Relaxed crystal structures

GdO(OH) (P-421m), relaxed in r2SCAN:
{"group": "P-42_1m", "cell": {"a": 5.646, "c": 5.537}, "sites": [["Gd", "4e", 0.2208, 0.7208, 0.2004], ["O", "2a", 0, 0, 0], ["O", "2c", 0, 0.5, 0.9098], ["O", "4e", 0.3219, 0.8219, 0.6055], ["H", "4e", 0.2166, 0.7166, 0.6938]]}

GdO(OH) (Pnma), relaxed in r2SCAN:
{"group": "Pnma", "cell": {"a": 6.296, "b": 3.814, "c": 6.779}, "sites": [["Gd", "4c", 0.244, 0.25, 0.1004], ["O", "4c", 0.3633, 0.25, 0.4264], ["O", "4c", 0.009, 0.75, 0.3405], ["H", "4c", 1.0078, 0.75, 0.1978]]}

GdO(OH) (Pca21), relaxed in r2SCAN:
{"group": "Pca2_1", "cell": {"a": 5.684, "b": 5.632, "c": 5.629}, "sites": [["Gd", "4a", 0.0339, 0.3014, 0.25], ["O", "4a", 0.3979, 0.0874, 0.1533], ["O", "4a", 0.2487, 0.55, -0.0029], ["H", "4a", 0.5304, 0.1794, 0.2102]]}

GdO(OH) (P4/nmm), relaxed in r2SCAN:
{"group": "P4/nmm", "origin": 1, "cell": {"a": 3.819, "c": 5.818}, "sites": [["Gd", "2c", 0, 0.5, 0.2231], ["O", "2a", 0, 0, 0], ["O", "2c", 0, 0.5, 0.6202], ["H", "2c", 0, 0.5, 0.785]]}

GdO(OH) (P212121), relaxed in r2SCAN:
{"group": "P2_12_12_1", "cell": {"a": 8.006, "b": 3.721, "c": 6.042}, "sites": [["Gd", "4a", 0.1628, 0.2531, 0.3794], ["O", "4a", 0.3711, 0.2441, 0.6548], ["O", "4a", 0.3962, 0.2331, 0.1381], ["H", "4a", 0.4941, 0.3573, 0.1939]]}
